Relaxed point defects in Ti2Ga2O7 (P2/m)

Each is one defect in a periodic cell, named by the atoms that it adds and removes. Nearby atoms may have rearranged, and its site needn't be the most stable one. Unless it was free, the lattice is the bulk crystal's, which may come from another functional.

One interstitial Ga atom (Ga25O84Ti24, charge +3), loosely relaxed in r2SCAN:
133
Lattice="0 8.9558 0 -0.1373 0 10.3735 15.378 0 0.1974" pbc="T T T"
O 3.752 0 0.13
O 3.755 2.99 0.13
O 3.756 5.968 0.13
O 1.205 1.495 0.31
O 1.191 4.477 0.326
O 1.204 7.461 0.31
O 9.306 4.478 0.473
O 9.437 1.436 0.564
O 9.438 7.52 0.563
Ga 5.73 0 1.013
Ga 5.686 2.984 0.998
Ga 5.686 5.973 0.997
Ga 2.93 1.487 1.199
Ga 2.923 4.478 1.203
Ga 2.93 7.47 1.2
Ga 11.512 0 1.687
O 7.504 0.001 1.944
O 7.43 2.961 1.926
Ga 11.598 2.962 1.933
O 7.431 5.995 1.926
Ga 11.599 5.994 1.932
O 14.741 0.001 2.037
O 14.703 2.97 2.023
O 14.705 5.987 2.024
O 4.909 1.487 2.095
O 4.9 4.479 2.096
O 4.909 7.47 2.095
Ti 8.574 1.554 2.294
Ti 8.689 4.478 2.26
Ti 8.576 7.402 2.295
O 2.512 0.001 2.366
O 2.505 2.978 2.358
O 2.505 5.978 2.358
O 12.451 4.478 2.484
O 12.367 1.411 2.576
O 12.368 7.545 2.575
O 9.895 3.013 2.661
O 9.896 5.945 2.661
O 10.166 8.955 2.999
Ti 14.384 1.514 3.171
Ti 14.382 7.441 3.172
Ti 14.269 4.477 3.258
O 0.684 1.477 3.83
O 0.698 4.478 3.806
O 0.684 7.481 3.83
Ga 4.919 1.5 3.956
Ga 4.92 4.479 3.961
Ga 4.919 7.457 3.957
Ti 1.926 2.998 4.128
Ti 1.926 5.959 4.129
Ti 1.978 0.001 4.154
O 8.073 1.497 4.181
O 8.041 4.479 4.172
O 8.071 7.46 4.181
Ga 11.658 -0.001 4.314
O 13.628 0.001 4.368
O 13.778 2.978 4.367
O 13.778 5.978 4.367
O 3.16 1.498 4.538
O 3.154 4.479 4.53
O 3.16 7.459 4.538
O 5.75 0.001 4.588
O 5.749 2.987 4.604
O 5.749 5.971 4.605
Ti 7.599 2.996 5.355
Ti 7.6 5.958 5.354
Ti 7.565 8.955 5.376
O 11.907 1.352 5.766
O 11.907 7.604 5.765
O 11.998 4.478 5.908
O 9.463 0 6.039
O 1.405 0.001 6.092
O 1.401 2.99 6.082
O 9.451 2.991 6.083
O 1.4 5.967 6.082
O 9.451 5.966 6.083
Ti 13.274 3.036 6.268
Ti 13.274 5.92 6.267
Ti 13.466 0.001 6.449
O 7.165 1.488 6.513
O 7.174 4.478 6.52
O 7.166 7.469 6.514
O 14.48 1.537 6.637
O 14.456 4.478 6.623
O 14.48 7.419 6.637
Ga 10.279 1.498 6.705
Ga 10.304 4.478 6.688
Ga 10.279 7.459 6.705
Ti 0.984 1.508 7.232
Ti 0.975 4.482 7.239
Ti 0.982 7.458 7.232
O 2.791 1.498 8.014
O 12.613 2.96 8.031
O 2.791 4.478 8.007
O 12.614 5.996 8.031
O 2.791 7.459 8.014
O 5.395 0 8.062
O 12.666 0 8.078
O 5.413 2.994 8.076
O 5.413 5.962 8.076
O 0.462 -0.001 8.402
O 0.474 2.99 8.409
O 0.475 5.965 8.408
Ti 6.644 1.497 8.473
O 10.332 1.49 8.547
Ti 6.69 4.477 8.497
Ti 6.644 7.458 8.472
O 10.332 7.466 8.547
Ga 3.655 0.001 8.639
Ga 3.664 2.99 8.634
O 10.364 4.478 8.551
Ga 3.664 5.968 8.634
O 7.853 0.001 8.763
O 7.884 2.969 8.797
O 7.884 5.988 8.796
Ga 12.305 1.52 9.265
Ga 12.276 4.478 9.265
Ga 12.306 7.437 9.265
Ga 9.524 0.001 9.652
Ga 9.584 2.967 9.713
Ga 9.584 5.99 9.713
O 14.03 1.493 10.108
O 14.016 4.478 10.084
O 14.031 7.461 10.108
Ti -0.124 0.008 10.275
O 11.574 0 10.293
O 6.026 1.488 10.254
O 6.031 4.478 10.258
O 6.026 7.469 10.253
O 11.53 2.977 10.429
O 11.53 5.98 10.429
Ti 15.236 2.995 10.478
Ti 15.238 5.977 10.478

One interstitial Ga atom (Ga25O84Ti24, charge +1), loosely relaxed in r2SCAN:
133
Lattice="0 8.9558 0 -0.1373 0 10.3735 15.378 0 0.1974" pbc="T T T"
Ti 0 5.968 0.002
O 3.749 0.002 0.13
O 3.752 2.982 0.129
O 3.75 5.971 0.135
O 9.199 1.492 0.329
O 1.211 1.493 0.379
O 1.215 4.474 0.38
O 9.267 4.463 0.412
O 1.212 7.466 0.38
O 9.268 7.479 0.413
Ga 5.635 2.997 0.93
Ga 5.674 5.97 0.945
Ga 5.635 8.947 0.931
Ga 2.931 4.48 1.248
Ga 2.926 7.461 1.249
Ga 2.923 1.492 1.25
O 7.356 3.016 1.871
Ga 11.642 3.003 1.856
O 7.41 5.971 1.88
Ga 11.62 5.969 1.937
O 7.357 8.926 1.87
Ga 11.644 8.94 1.855
Ti 8.419 1.495 1.992
O 14.751 0 2.098
O 4.89 1.494 2.058
O 14.752 2.986 2.099
O 4.891 4.483 2.058
O 14.761 5.972 2.105
O 4.89 7.459 2.056
Ti 8.615 4.496 2.189
Ti 8.618 7.444 2.192
O 2.553 2.986 2.414
O 2.541 5.97 2.413
O 2.551 8.955 2.414
O 9.889 0.075 2.542
O 12.436 1.494 2.523
O 9.889 2.911 2.542
O 12.45 4.473 2.542
O 12.448 7.468 2.542
O 9.871 5.97 2.573
Ti 14.346 1.484 3.308
Ti 14.332 4.466 3.298
Ti 14.332 7.459 3.297
O 0.744 1.492 3.865
Ga 4.904 1.489 3.918
O 0.74 4.476 3.87
Ga 4.919 4.477 3.917
O 0.739 7.465 3.871
Ga 4.921 7.463 3.916
O 8.203 1.494 4.106
Ga 10.359 1.494 4.067
O 8.109 4.456 4.116
O 8.109 7.484 4.117
Ti 1.959 2.989 4.21
Ti 1.954 5.97 4.206
Ti 1.959 8.951 4.211
O 13.817 0.007 4.446
O 13.818 2.977 4.445
O 13.814 5.97 4.438
O 5.785 0.004 4.508
O 5.782 2.978 4.507
O 5.799 5.97 4.487
O 3.197 1.492 4.593
O 3.205 4.48 4.585
O 3.206 7.461 4.583
Ti 7.585 2.995 5.326
Ti 7.625 5.963 5.275
Ti 7.587 8.934 5.329
O 12.042 4.461 5.99
O 9.464 5.966 6.029
O 12.043 7.475 5.991
O 12.111 1.492 6.123
O 1.429 2.99 6.135
O 9.39 3.005 6.144
O 1.428 5.97 6.135
O 1.43 8.949 6.135
O 9.392 8.929 6.144
O 7.12 1.491 6.422
Ti 13.329 2.988 6.393
O 7.124 4.501 6.431
Ti 13.287 5.969 6.357
O 7.124 7.438 6.431
Ti 13.331 8.952 6.393
Ga 10.322 1.49 6.661
O 14.55 1.491 6.703
Ga 10.329 4.485 6.657
O 14.517 4.497 6.712
Ga 10.329 7.446 6.658
O 14.516 7.442 6.711
Ti 0.936 1.497 7.282
Ti 0.925 4.485 7.281
Ti 0.926 7.464 7.282
O 5.384 0.004 8.026
O 2.796 1.492 8.028
O 5.385 2.981 8.025
O 2.79 4.479 8.033
O 5.38 5.97 8.019
O 2.79 7.461 8.035
O 12.729 3 8.179
O 12.689 5.968 8.155
O 12.729 8.94 8.18
Ti 6.636 1.493 8.418
Ti 6.634 4.484 8.412
Ti 6.633 7.457 8.412
O 10.359 1.492 8.508
O 0.484 2.984 8.481
O 10.351 4.489 8.514
O 0.488 5.969 8.486
O 10.352 7.451 8.515
O 0.484 8.954 8.482
Ga 3.639 2.987 8.626
Ga 3.64 5.97 8.638
Ga 3.639 8.954 8.627
O 7.852 2.991 8.677
O 7.857 5.971 8.704
O 7.852 8.95 8.677
Ga 12.323 1.492 9.299
Ga 12.313 4.487 9.318
Ga 12.316 7.451 9.317
Ga 9.56 2.999 9.587
Ga 9.561 5.971 9.639
Ga 9.56 8.942 9.588
O 6.025 1.493 10.204
O 14.021 1.493 10.207
O 6.001 4.482 10.186
O 14.021 4.482 10.21
O 5.999 7.46 10.187
O 14.023 7.457 10.21
Ti -0.136 -0.001 10.369
O 11.484 0.003 10.396
Ti -0.135 2.987 10.369
O 11.481 2.981 10.397
O 11.488 5.97 10.444

One interstitial Ga atom (Ga25O84Ti24, charge +2, atomic moments summing to 0.8 μB), loosely relaxed in r2SCAN:
133
Lattice="0 8.9558 0 -0.1373 0 10.3735 15.378 0 0.1974" pbc="T T T"
O 3.758 0.002 0.126
O 3.76 2.985 0.126
O 3.753 5.97 0.132
O 1.21 1.493 0.363
O 9.222 1.492 0.378
O 1.207 4.474 0.366
O 9.282 4.457 0.447
O 1.206 7.468 0.366
O 9.284 7.484 0.447
Ga 5.629 3 0.94
Ga 5.627 8.948 0.94
Ga 5.662 5.973 0.961
Ga 2.918 1.493 1.24
Ga 2.922 4.48 1.24
Ga 2.917 7.461 1.239
O 7.363 3.025 1.891
Ga 11.657 3.009 1.855
O 7.412 5.971 1.906
Ga 11.619 5.967 1.925
O 7.363 8.917 1.891
Ga 11.659 8.932 1.857
Ti 8.389 1.492 2.006
O 14.727 0.012 2.083
O 4.895 1.494 2.062
O 14.728 2.973 2.083
O 4.897 4.485 2.067
O 14.757 5.97 2.088
O 4.895 7.459 2.067
Ti 8.615 4.51 2.211
Ti 8.615 7.43 2.211
O 2.548 0 2.403
O 2.55 2.985 2.402
O 2.542 5.97 2.402
O 12.456 4.479 2.538
O 12.455 7.457 2.536
O 9.92 0.092 2.615
O 12.364 1.493 2.612
O 9.919 2.895 2.614
O 9.878 5.97 2.593
Ti 14.369 1.485 3.307
Ti 14.336 4.471 3.282
Ti 14.335 7.452 3.282
O 0.744 1.492 3.853
Ga 4.905 1.486 3.919
O 0.745 4.473 3.85
Ga 4.925 4.476 3.927
O 0.744 7.466 3.85
Ga 4.926 7.457 3.926
Ga 10.304 1.495 4.01
O 8.253 1.493 4.11
O 8.111 4.465 4.135
O 8.11 7.474 4.135
Ti 1.964 2.992 4.199
Ti 1.947 5.969 4.189
Ti 1.963 8.945 4.2
O 13.824 0.001 4.438
O 13.825 2.983 4.439
O 13.83 5.969 4.431
O 5.8 0.005 4.516
O 5.8 2.971 4.515
O 5.798 5.966 4.53
O 3.199 1.491 4.587
O 3.205 4.477 4.58
O 3.206 7.463 4.58
Ti 7.582 3.005 5.345
Ti 7.641 5.966 5.283
Ti 7.583 8.927 5.345
O 12.022 1.49 5.972
O 12.039 4.477 5.969
O 12.038 7.461 5.971
O 9.472 0.009 6.058
O 1.412 2.986 6.12
O 9.472 2.971 6.061
O 1.41 5.97 6.119
O 9.46 5.968 6.055
O 1.412 8.954 6.12
Ti 13.279 5.969 6.347
O 7.152 1.491 6.431
Ti 13.316 2.997 6.357
Ti 13.316 8.941 6.357
O 7.167 4.476 6.454
O 7.168 7.462 6.455
O 14.498 1.492 6.703
Ga 10.331 4.479 6.659
O 14.496 4.479 6.705
Ga 10.33 7.458 6.66
O 14.497 7.46 6.705
Ga 10.336 1.487 6.759
Ti 0.916 1.498 7.27
Ti 0.925 4.484 7.268
Ti 0.925 7.468 7.27
O 5.391 0.004 8.041
O 2.784 1.492 8.019
O 5.39 2.981 8.041
O 2.788 4.48 8.02
O 5.395 5.971 8.029
O 2.789 7.46 8.021
O 12.665 0.004 8.136
O 12.665 2.981 8.136
O 12.674 5.97 8.143
Ti 6.635 1.492 8.443
Ti 6.641 4.482 8.445
Ti 6.642 7.459 8.445
O 0.481 2.984 8.466
O 10.336 4.479 8.519
O 0.482 5.969 8.468
O 10.336 7.46 8.52
O 0.481 8.955 8.466
Ga 3.635 0 8.618
O 10.336 1.492 8.566
Ga 3.632 2.984 8.617
Ga 3.642 5.97 8.63
O 7.859 0 8.702
O 7.857 2.987 8.7
O 7.861 5.97 8.735
Ga 12.334 1.494 9.304
Ga 12.314 4.481 9.297
Ga 12.316 7.459 9.299
Ga 9.554 3.003 9.619
Ga 9.574 5.97 9.648
Ga 9.559 8.936 9.62
O 6.039 1.495 10.223
O 14.025 1.493 10.183
O 6.011 4.487 10.208
O 14.022 4.478 10.182
O 6.01 7.459 10.208
O 14.022 7.462 10.181
O 11.497 0.006 10.405
Ti -0.132 2.988 10.356
O 11.493 2.979 10.403
O 11.481 5.969 10.431
Ti -0.134 8.954 10.357
Ti 15.232 5.971 10.546

One interstitial Ti atom (Ga24O84Ti25, charge +4), loosely relaxed in r2SCAN:
133
Lattice="0 8.9558 0 -0.1373 0 10.3735 15.378 0 0.1974" pbc="T T T"
O 3.763 0 0.128
O 3.764 2.988 0.12
O 3.764 5.969 0.119
O 1.202 1.493 0.317
O 1.189 4.477 0.333
O 1.202 7.463 0.317
O 9.337 4.478 0.499
O 9.518 1.404 0.609
O 9.519 7.554 0.609
Ga 5.716 0 1.011
Ga 5.668 2.985 0.996
Ga 5.668 5.972 0.996
Ga 2.931 1.487 1.194
Ga 2.925 4.478 1.196
Ga 2.931 7.469 1.194
Ga 11.344 0 1.649
O 7.487 0.001 1.926
O 7.419 2.968 1.908
O 7.419 5.989 1.907
O 14.682 0.001 2.037
Ga 11.58 2.949 1.957
O 14.652 2.962 2.014
Ga 11.579 6.008 1.957
O 14.654 5.995 2.014
O 4.901 1.487 2.098
O 4.893 4.479 2.103
O 4.901 7.47 2.098
Ti 8.535 1.564 2.296
O 2.502 2.978 2.348
Ti 8.692 4.478 2.285
O 2.501 5.978 2.348
Ti 8.536 7.391 2.297
O 2.504 0 2.356
O 12.415 4.479 2.51
O 12.267 1.36 2.652
O 9.872 3.007 2.687
O 9.872 5.951 2.688
O 12.266 7.596 2.651
O 10.085 0.001 3.048
Ti 14.356 1.524 3.151
Ti 14.356 7.432 3.152
Ti 14.243 4.478 3.268
O 0.658 1.475 3.809
O 0.678 4.479 3.789
O 0.658 7.482 3.809
Ga 4.901 1.503 3.959
Ga 4.917 4.479 3.971
Ga 4.902 7.455 3.959
Ti 1.95 0 4.128
Ti 1.917 2.997 4.11
Ti 1.918 5.958 4.111
O 8.04 1.506 4.168
O 8.021 4.479 4.174
O 8.037 7.453 4.167
Ti 11.582 0.001 4.339
O 13.562 0.001 4.395
O 13.761 2.973 4.371
O 13.761 5.984 4.371
O 3.14 1.497 4.527
O 3.14 4.479 4.517
O 3.14 7.461 4.526
O 5.74 0.002 4.604
O 5.737 2.982 4.629
O 5.737 5.976 4.63
Ti 7.55 -0.001 5.337
Ti 7.589 3.001 5.371
Ti 7.59 5.953 5.371
O 11.906 1.365 5.721
O 11.907 7.593 5.722
O 9.629 0 5.839
O 12.014 4.477 5.924
O 1.407 0 6.084
O 1.408 2.99 6.077
O 9.462 3.001 6.07
O 1.408 5.966 6.077
O 9.463 5.956 6.068
Ti 13.291 3.039 6.28
Ti 13.29 5.916 6.28
O 7.249 1.465 6.527
O 7.192 4.479 6.534
O 7.251 7.494 6.528
Ti 13.523 8.955 6.452
O 14.498 1.539 6.643
O 14.466 4.478 6.629
O 14.499 7.416 6.644
Ga 10.261 1.507 6.708
Ga 10.316 4.479 6.705
Ga 10.262 7.45 6.707
Ti 1.024 1.508 7.227
Ti 1.008 4.482 7.238
Ti 1.024 7.456 7.228
O 12.637 0 8.038
O 2.822 1.495 8.002
O 12.602 2.954 8.03
O 2.823 4.478 7.992
O 12.602 6.002 8.031
O 2.822 7.461 8.002
O 5.427 0 8.057
O 5.448 2.989 8.066
O 5.448 5.968 8.065
O 0.502 2.991 8.41
O 0.503 5.963 8.41
O 0.487 8.955 8.4
Ti 6.664 1.497 8.49
O 10.321 1.487 8.541
Ti 6.715 4.478 8.522
Ti 6.664 7.459 8.49
O 10.321 7.47 8.541
Ga 3.684 0 8.637
Ga 3.697 2.989 8.618
O 10.371 4.478 8.567
Ga 3.697 5.967 8.618
O 7.874 0.001 8.794
O 7.906 2.97 8.828
O 7.906 5.987 8.827
Ga 12.323 1.513 9.263
Ga 12.284 4.478 9.281
Ga 12.323 7.444 9.264
Ga 9.552 0.001 9.641
Ga 9.608 2.972 9.733
Ga 9.607 5.985 9.733
O 14.047 1.494 10.083
O 14.028 4.477 10.067
O 14.047 7.46 10.083
Ti -0.116 0.006 10.256
O 11.618 0.001 10.29
O 6.026 1.489 10.254
Ti -0.132 2.993 10.263
O 6.023 4.478 10.255
Ti -0.13 5.975 10.264
O 6.026 7.468 10.254
O 11.549 2.967 10.447
O 11.549 5.99 10.446

One interstitial Ti atom (Ga24O84Ti25, charge +3, atomic moments summing to 0.9 μB), loosely relaxed in r2SCAN:
133
Lattice="0 8.9558 0 -0.1373 0 10.3735 15.378 0 0.1974" pbc="T T T"
O 3.76 0 0.132
O 3.76 2.988 0.13
O 3.76 5.968 0.13
O 1.206 1.49 0.338
O 1.206 7.464 0.338
O 1.196 4.477 0.357
O 9.401 1.448 0.513
O 9.302 4.479 0.454
O 9.401 7.509 0.513
Ga 5.71 0 0.99
Ga 5.678 2.985 0.982
Ga 5.678 5.972 0.982
Ga 2.933 1.489 1.209
Ga 2.93 4.478 1.219
Ga 2.933 7.468 1.21
Ga 11.484 0.001 1.684
O 7.457 0.001 1.902
O 7.414 2.967 1.897
O 7.415 5.989 1.896
Ga 11.586 2.968 1.951
Ga 11.585 5.99 1.95
O 14.705 0.001 2.071
O 4.899 1.489 2.088
O 14.686 2.965 2.052
O 4.896 4.478 2.096
O 14.687 5.992 2.053
O 4.9 7.468 2.088
Ti 8.563 1.537 2.243
Ti 8.665 4.476 2.235
Ti 8.562 7.418 2.243
O 2.513 0.001 2.375
O 2.51 2.978 2.372
O 2.51 5.979 2.372
O 12.433 4.479 2.512
O 12.302 1.396 2.636
O 9.869 3.002 2.639
O 9.868 5.954 2.638
O 12.301 7.56 2.635
O 10.036 0.002 2.873
Ti 14.364 1.522 3.195
Ti 14.364 7.434 3.196
Ti 14.256 4.477 3.302
O 0.68 1.476 3.842
O 0.695 4.479 3.823
O 0.68 7.482 3.842
Ga 4.912 1.501 3.95
Ga 4.911 7.456 3.95
Ga 4.923 4.478 3.964
O 8.059 1.501 4.14
Ti 1.928 2.996 4.142
O 8.042 4.478 4.148
Ti 1.928 5.96 4.142
O 8.057 7.456 4.14
Ti 1.963 0.001 4.155
Ti 11.572 0.001 4.306
O 13.567 0.001 4.397
O 13.764 2.973 4.388
O 13.763 5.984 4.387
O 3.161 1.497 4.545
O 3.159 4.479 4.537
O 3.161 7.461 4.545
O 5.755 0 4.579
O 5.753 2.981 4.603
O 5.754 5.975 4.604
Ti 7.578 -0.001 5.302
Ti 7.612 2.994 5.332
Ti 7.612 5.958 5.332
O 9.653 0 5.791
O 11.983 1.401 5.864
O 12.012 4.478 5.948
O 11.984 7.555 5.865
O 9.473 2.989 6.037
O 9.473 5.968 6.036
O 1.411 0.001 6.106
O 1.417 2.988 6.102
O 1.416 5.969 6.102
Ti 13.273 3.018 6.313
Ti 13.272 5.937 6.313
Ti 13.477 -0.001 6.481
O 7.242 1.463 6.495
O 7.193 4.478 6.499
O 7.243 7.493 6.495
O 14.477 4.478 6.644
Ga 10.29 1.502 6.684
O 14.507 1.538 6.658
Ga 10.303 4.478 6.674
O 14.507 7.417 6.658
Ga 10.29 7.454 6.684
Ti 0.997 1.51 7.247
Ti 0.953 4.483 7.245
Ti 0.998 7.458 7.247
O 5.404 0 8.027
O 2.805 1.495 8.023
O 5.417 2.987 8.039
O 2.795 4.478 8.012
O 5.417 5.969 8.039
O 2.805 7.461 8.022
O 12.722 0 8.134
O 12.644 2.975 8.087
O 12.645 5.982 8.087
O 0.484 2.987 8.437
O 0.485 5.968 8.437
O 0.465 8.955 8.426
Ti 6.647 1.497 8.454
O 10.327 1.483 8.518
Ti 6.687 4.478 8.476
O 10.36 4.478 8.54
Ti 6.647 7.458 8.454
O 10.328 7.473 8.518
Ga 3.671 0 8.639
Ga 3.671 2.994 8.63
Ga 3.671 5.962 8.63
O 7.859 0 8.74
O 7.881 2.974 8.771
O 7.881 5.984 8.771
Ga 12.317 1.517 9.283
Ga 12.287 4.478 9.301
Ga 12.318 7.439 9.284
Ga 9.525 0 9.627
Ga 9.58 2.973 9.692
Ga 9.58 5.984 9.692
O 14.024 4.477 10.128
O 6.015 1.489 10.224
O 14.03 1.494 10.151
O 6.01 4.478 10.227
O 6.015 7.468 10.224
O 14.03 7.46 10.15
Ti -0.123 0.009 10.29
O 11.549 0 10.296
Ti -0.135 2.997 10.301
Ti -0.134 5.977 10.301
O 11.523 2.969 10.447
O 11.522 5.987 10.446

O in place of one Ga atom (Ga23O85Ti24, charge +1), loosely relaxed in r2SCAN:
132
Lattice="0 8.9558 0 -0.1373 0 10.3735 15.378 0 0.1974" pbc="T T T"
Ti 0.008 2.979 0.004
Ti 0.008 5.972 0.006
Ti 0.018 8.954 0.026
O 3.754 2.974 0.122
O 3.753 5.982 0.123
O 3.78 0 0.264
O 1.216 1.496 0.381
O 9.211 1.489 0.378
O 1.216 4.478 0.378
O 9.249 4.478 0.399
O 1.215 7.46 0.38
O 9.212 7.466 0.379
Ga 5.638 0 0.925
Ga 5.674 2.979 0.944
Ga 5.674 5.977 0.942
Ga 2.941 1.48 1.237
Ga 2.934 4.478 1.245
Ga 2.941 7.476 1.237
O 7.366 -0.001 1.87
O 7.38 2.988 1.872
O 7.379 5.968 1.872
Ga 11.592 0 1.959
Ga 11.594 2.982 1.971
O 4.89 4.479 2.048
Ga 11.594 5.973 1.972
O 14.764 0.001 2.102
O 4.917 1.516 2.071
O 14.755 2.989 2.099
O 14.755 5.968 2.099
O 4.917 7.439 2.071
Ti 8.577 1.487 2.164
Ti 8.595 4.479 2.167
Ti 8.576 7.47 2.164
O 2.522 0 2.418
O 2.551 2.98 2.398
O 2.55 5.976 2.398
O 9.841 0 2.555
O 12.453 1.489 2.556
O 9.843 2.977 2.562
O 12.448 4.477 2.558
O 9.844 5.978 2.562
O 12.452 7.466 2.557
Ti 14.329 1.487 3.304
Ti 14.327 4.467 3.3
Ti 14.328 7.448 3.305
O 0.739 1.503 3.863
Ga 4.924 1.496 3.924
O 0.743 4.478 3.869
Ga 4.921 4.478 3.912
O 0.739 7.452 3.863
Ga 4.924 7.459 3.924
O 8.062 1.491 4.147
O 8.07 4.478 4.142
O 8.064 7.465 4.148
Ti 1.961 2.982 4.187
Ti 1.96 5.97 4.187
Ti 1.957 8.953 4.202
O 5.77 0 4.542
O 13.831 0 4.453
O 5.776 2.991 4.541
O 13.825 2.986 4.453
O 5.777 5.965 4.541
O 13.825 5.969 4.453
O 3.2 1.49 4.574
O 3.203 4.478 4.57
O 3.2 7.466 4.575
Ti 7.604 0.003 5.301
Ti 7.611 2.987 5.283
Ti 7.612 5.973 5.285
O 12.033 1.493 5.992
O 12.035 4.477 6.002
O 12.033 7.462 5.992
O 1.356 0 6.096
O 9.446 0 6.06
O 1.431 2.986 6.138
O 9.447 2.984 6.062
O 1.431 5.969 6.138
O 9.447 5.972 6.062
Ti 13.263 0 6.363
Ti 13.289 2.995 6.382
Ti 13.291 5.962 6.383
O 7.111 1.478 6.491
O 7.154 4.477 6.468
O 7.11 7.477 6.489
Ga 10.316 1.491 6.655
O 14.488 1.497 6.72
Ga 10.313 4.478 6.661
O 14.508 4.477 6.732
Ga 10.316 7.464 6.655
O 14.488 7.459 6.72
Ti 0.89 1.476 7.26
Ti 0.95 4.483 7.296
Ti 0.891 7.488 7.263
O 2.863 1.522 7.78
O 2.859 7.436 7.784
O 4.92 0 7.922
O 5.402 2.983 8.015
O 2.83 4.478 8.05
O 5.395 5.977 8.01
O 12.688 0 8.166
O 12.684 2.979 8.174
O 12.686 5.976 8.174
O 3.768 0.001 8.406
Ti 6.786 1.617 8.448
Ti 6.545 4.485 8.364
Ti 6.785 7.333 8.447
O 0.533 0 8.48
O 10.33 1.486 8.52
O 0.524 2.972 8.486
O 10.355 4.477 8.527
O 0.523 5.981 8.485
O 10.332 7.469 8.52
Ga 3.642 2.942 8.644
Ga 3.64 6.015 8.644
O 7.89 3.018 8.706
O 7.895 5.939 8.706
O 7.778 8.953 8.677
Ga 12.318 1.484 9.338
Ga 12.318 4.478 9.331
Ga 12.319 7.471 9.339
Ga 9.565 -0.001 9.637
Ga 9.615 2.989 9.667
Ga 9.617 5.967 9.667
O 5.982 1.48 10.136
O 5.981 7.476 10.135
O 14.037 1.487 10.195
O 5.989 4.477 10.166
O 14.036 4.478 10.191
O 14.038 7.469 10.196
O 11.482 0 10.452
O 11.487 2.98 10.459
O 11.489 5.975 10.46

O in place of one Ga atom (Ga23O85Ti24, charge -1), loosely relaxed in r2SCAN:
132
Lattice="0 8.9558 0 -0.1373 0 10.3735 15.378 0 0.1974" pbc="T T T"
O 3.638 0.161 0.137
O 3.727 6.023 0.112
O 3.757 3.03 0.202
Ti 15.361 2.986 0.231
Ti 15.36 8.952 0.198
O 1.172 1.503 0.427
O 9.26 1.499 0.383
O 1.203 4.47 0.39
O 9.257 4.479 0.383
O 1.2 7.458 0.368
O 9.26 7.46 0.381
Ga 5.72 0.038 0.899
Ga 5.688 3.006 0.938
Ga 5.673 6.004 0.902
Ga 2.879 1.57 1.321
Ga 2.937 4.511 1.251
Ga 2.891 7.47 1.252
O 7.38 5.986 1.847
O 7.396 0.009 1.854
O 7.388 2.992 1.861
Ga 11.597 2.983 1.931
Ga 11.591 5.967 1.931
Ga 11.6 8.953 1.931
O 4.854 7.523 2.019
O 4.892 1.496 2.053
O 14.745 2.983 2.102
O 4.898 4.524 2.058
O 14.77 5.967 2.109
Ti 8.599 7.47 2.146
O 14.76 8.944 2.104
Ti 8.612 1.505 2.153
Ti 8.592 4.491 2.151
O 2.537 0.015 2.412
O 2.526 5.98 2.411
O 12.456 1.49 2.532
O 2.552 3.036 2.457
O 12.452 4.477 2.537
O 12.455 7.458 2.536
O 9.866 0.005 2.552
O 9.862 2.994 2.555
O 9.858 5.976 2.553
Ti 14.319 1.473 3.316
Ti 14.32 4.466 3.304
Ti 14.325 7.439 3.282
O 0.744 1.504 3.873
Ga 4.937 1.497 3.911
O 0.735 4.446 3.877
Ga 4.92 4.492 3.916
O 0.737 7.474 3.88
Ga 4.909 7.479 3.892
O 8.086 1.494 4.087
O 8.089 4.484 4.086
O 8.091 7.472 4.085
Ti 1.953 0.004 4.231
Ti 1.931 5.965 4.219
Ti 1.96 2.988 4.267
O 13.819 0.002 4.441
O 13.818 2.97 4.443
O 13.83 5.957 4.442
O 5.784 -0.001 4.515
O 5.78 2.996 4.511
O 5.779 5.993 4.497
O 3.216 1.487 4.574
O 3.207 4.492 4.602
O 3.191 7.457 4.575
Ti 7.641 -0.001 5.252
Ti 7.634 2.992 5.267
Ti 7.628 5.971 5.262
O 12.038 1.48 5.993
O 9.489 2.989 6.007
O 12.057 4.463 5.997
O 9.488 5.963 6
O 12.052 7.438 5.999
O 9.486 8.95 6.009
O 1.429 0.04 6.14
O 1.348 5.877 6.084
O 1.502 2.912 6.203
O 7.217 1.512 6.405
Ti 13.248 2.978 6.37
O 7.171 4.484 6.409
Ti 13.382 5.951 6.412
O 7.216 7.45 6.406
Ti 13.283 8.891 6.374
Ga 10.314 1.49 6.644
Ga 10.331 4.479 6.64
Ga 10.322 7.453 6.638
O 14.496 1.477 6.724
O 14.516 4.425 6.715
O 14.497 7.452 6.678
Ti 0.801 1.446 7.326
Ti 0.967 4.451 7.32
Ti 1.087 7.448 7.294
O 2.76 7.27 7.776
O 5.548 0.008 7.862
O 5.392 2.974 7.961
O 5.408 5.963 7.98
O 2.811 4.414 8.097
O 12.698 2.975 8.172
O 12.726 5.96 8.177
O 12.704 8.944 8.169
Ti 6.593 1.437 8.342
Ti 6.564 7.528 8.335
Ti 6.714 4.488 8.401
O 2.685 1.42 8.519
O 10.358 1.49 8.502
O 0.451 2.963 8.498
O 10.37 4.478 8.498
O 0.472 5.923 8.482
O 10.363 7.457 8.498
O 0.447 8.91 8.484
Ga 3.684 5.984 8.603
O 7.884 0.002 8.693
Ga 3.74 2.952 8.713
O 7.879 3.011 8.665
O 7.877 5.951 8.67
O 3.25 0.206 9.02
Ga 12.295 1.481 9.324
Ga 12.296 4.472 9.328
Ga 12.296 7.455 9.325
Ga 9.541 -0.001 9.614
Ga 9.541 2.987 9.606
Ga 9.541 5.97 9.606
O 5.972 1.52 10.152
O 14.01 1.479 10.206
O 5.972 4.492 10.163
O 14.007 4.477 10.218
O 5.957 7.499 10.151
O 14.01 7.452 10.218
O 11.486 2.981 10.434
O 11.483 5.968 10.434
O 11.483 8.95 10.434
Ti 15.237 5.96 10.538
